Relaxed structures: MgGa2Te4

Sheets with different numbers of (0001) layers were taken from layered MgGa2Te4, stacked as in the bulk. Indices refer to the conventional cell of the ordered crystal (R-3m). Each sheet stands free in vacuum, and its atoms and in-plane lattice relaxed.

MgGa2Te4 (R-3m), relaxed in rVV10 (our DFT code):
{"group": "R-3m", "cell": {"a": 4.305, "c": 41.948}, "sites": [["Ga", "6c", 0, 0, 0.2354], ["Mg", "3a", 0, 0, 0], ["Te", "6c", 0, 0, 0.1268], ["Te", "6c", 0, 0, 0.2971]]}

A sheet of MgGa2Te4 (R-3m), 1 layer, relaxed in HSE06+D3 (VASP):
7
Lattice="4.2166 0 0 -2.1083 3.6517 0 0 0 23.6419" pbc="T T F"
Te 0 0 6.604
Ga 0 2.434 7.788
Te 0 2.434 10.314
Mg 0 0 11.821
Te 2.108 1.217 13.328
Ga 2.108 1.217 15.854
Te 0 0 17.038

A sheet of MgGa2Te4 (R-3m), 1 layer, relaxed in rVV10 (our DFT code):
7
Lattice="4.2966 0 0 -2.1483 3.721 0 0 0 23.6419" pbc="T T F"
Te 0 0 6.498
Ga 0 2.481 7.712
Te 0 2.481 10.298
Mg 0 0 11.821
Te 2.148 1.24 13.344
Ga 2.148 1.24 15.93
Te 0 0 17.144

A sheet of MgGa2Te4 (R-3m), 1 layer, relaxed in r2SCAN+D3(BJ) (our DFT code):
7
Lattice="4.2148 0 0 -2.1074 3.6501 0 0 0 23.6419" pbc="T T F"
Te 0 0 6.59
Ga 0 2.433 7.774
Te 0 2.433 10.298
Mg 0 0 11.821
Te 2.107 1.217 13.344
Ga 2.107 1.217 15.868
Te 0 0 17.052

A sheet of MgGa2Te4 (R-3m), 2 layers, relaxed in HSE06+D3 (VASP):
14
Lattice="4.2171 0 0 -2.1085 3.6521 0 0 0 37.6249" pbc="T T F"
Te 0 0 6.603
Ga 0 2.435 7.787
Te 0 2.435 10.313
Mg 0 0 11.817
Te 2.109 1.217 13.322
Ga 2.109 1.217 15.847
Te 0 0 17.026
Te 2.109 1.217 20.599
Ga 0 0 21.778
Te 0 0 24.303
Mg 2.109 1.217 25.808
Te 0 2.435 27.312
Ga 0 2.435 29.838
Te 2.109 1.217 31.022

A sheet of MgGa2Te4 (R-3m), 2 layers, relaxed in rVV10 (our DFT code):
14
Lattice="4.3008 0 0 -2.1504 3.7246 0 0 0 37.6249" pbc="T T F"
Te 0 0 6.497
Ga 0 2.483 7.71
Te 0 2.483 10.296
Mg 0 0 11.82
Te 2.15 1.242 13.34
Ga 2.15 1.242 15.929
Te 0 0 17.141
Te 2.15 1.242 20.484
Ga 0 0 21.696
Te 0 0 24.285
Mg 2.15 1.242 25.805
Te 0 2.483 27.329
Ga 0 2.483 29.915
Te 2.15 1.242 31.128

A sheet of MgGa2Te4 (R-3m), 2 layers, relaxed in r2SCAN+D3(BJ) (our DFT code):
14
Lattice="4.2149 0 0 -2.1075 3.6502 0 0 0 37.6249" pbc="T T F"
Te 0 0 6.598
Ga 0 2.433 7.782
Te 0 2.433 10.306
Mg 0 0 11.828
Te 2.107 1.217 13.351
Ga 2.107 1.217 15.875
Te 0 0 17.057
Te 2.107 1.217 20.568
Ga 0 0 21.749
Te 0 0 24.273
Mg 2.107 1.217 25.797
Te 0 2.433 27.319
Ga 0 2.433 29.843
Te 2.107 1.217 31.026
